Relaxed crystal structures

Mn6RhSi (Fm-3m), relaxed in r2SCAN:
{"group": "Fm-3m", "cell": {"a": 7.539}, "sites": [["Mn", "24d", 0, 0.25, 0.25], ["Rh", "4a", 0, 0, 0], ["Si", "4b", 0.5, 0.5, 0.5]]}

Mg2Mn3Si (C2), relaxed in r2SCAN:
{"group": "C2", "cell": {"a": 8.556, "b": 5.279, "c": 4.972, "beta": 121.21}, "sites": [["Mg", "4c", 0.1257, 0, 0.8814], ["Mn", "2a", 0, 0.4944, 0], ["Mn", "4c", 0.2463, 0.2692, 0.4997], ["Si", "2b", 0, 0.5325, 0.5]]}

Mn4Ir2Si (Pmmm), relaxed in r2SCAN:
{"group": "Pmmm", "cell": {"a": 3.949, "b": 3.749, "c": 6.839}, "sites": [["Mn", "1b", 0.5, 0, 0], ["Mn", "1e", 0, 0.5, 0], ["Mn", "2q", 0, 0, 0.2768], ["Ir", "2t", 0.5, 0.5, 0.2773], ["Si", "1d", 0.5, 0, 0.5]]}

Th2Mn3Si (R-3m), relaxed in r2SCAN:
{"group": "R-3m", "cell": {"a": 5.516, "c": 13.447}, "sites": [["Th", "6c", 0, 0, 0.378], ["Mn", "9d", 0.5, 0, 0.5], ["Si", "3a", 0, 0, 0]]}

Lu2Mn3Si (R-3m), relaxed in r2SCAN:
{"group": "R-3m", "cell": {"a": 5.349, "c": 12.888}, "sites": [["Lu", "6c", 0, 0, 0.3751], ["Mn", "9d", 0.5, 0, 0.5], ["Si", "3a", 0, 0, 0]]}

Mn4Pt2Si (Pmmm), relaxed in r2SCAN:
{"group": "Pmmm", "cell": {"a": 4.062, "b": 3.801, "c": 6.85}, "sites": [["Mn", "1b", 0.5, 0, 0], ["Mn", "1e", 0, 0.5, 0], ["Mn", "2q", 0, 0, 0.2883], ["Pt", "2t", 0.5, 0.5, 0.2752], ["Si", "1d", 0.5, 0, 0.5]]}
